TiRuGa (P-62m)

This crystal was built from ScRuGa (P-62m; itself a constructed crystal) by replacing Sc by Ti.

The geometry is from r2SCAN (our DFT code, 500 eV cutoff) under symmetry constraints. Values from the hybrid HSE06 (our DFT code), PBEsol (our DFT code) and the machine-learned potential PET-OMat-S follow a separate relaxation.

Computing times, on virtual CPUs of a shared AMD EPYC server
Method | k-points | One run
r2SCAN (our DFT code) | 5×5×10 | 56 s on 1 CPU
r2SCAN (VASP) | 5×5×10 | not given
PBEsol (our DFT code) | 5×5×10 | 32 s on 1 CPU
MS0 (VASP) | 5×5×10 | not given
r2SCAN+SOC (our DFT code) | 5×5×10 | 1.9 min on 1 CPU
HSE06 (our DFT code) | 5×5×10 | 72 s on 6 CPUs
HISS (our DFT code) | 5×5×10 | 61 s on 6 CPUs
PET-OMat-S | n/a | under 1 s on 1 CPU
One run is the wall time to compute the 9-atom cell from scratch, at fixed geometry with those k-points, plus any analysis of its bands, orbitals and charges, which differs between methods.

HSE06 tends to make a metal's bands too wide and its moments too large, so a GGA is often nearer to measurement. The density of states is a broadened average over interpolated bands, and can be 20% or more from the value at the Fermi level itself.

Property | r2SCAN | HSE06 | PBEsol | PET-OMat-S
Formation energy (eV/atom) | −0.617 | −0.689 | −0.563 | −0.524
Volume per atom (Å³) | 14.66 | 14.54 | 14.42 | 14.94
Bulk modulus (GPa) | n/a | n/a | 194 | 170
Density of states at E_F (states/eV per atom) | 0.30 | 0.19 | 0.38 | n/a
Shear modulus (GPa) | n/a | n/a | 88 | 57
Debye temperature from elasticity (K) | n/a | n/a | 442 | 360
Highest phonon at Γ (cm⁻¹) | n/a | n/a | 324 | 303

It has no band gap in r2SCAN, and the states at the Fermi level are mainly Ti d and Ru d. It has none in HSE06 or HISS either.

At 0 K, PBEsol finds an imaginary vibration in a supercell of 144 atoms, which may only come from too few k-points.

Hexagonal, P-62m (No. 189), with a = 6.909 Å, c = 3.193 Å
Ti 3f (0, 0.5971, 0)
Ga 1a (0, 0, 0), 2d (1/3, 2/3, 1/2)
Ru 3g (0, 0.2685, 1/2)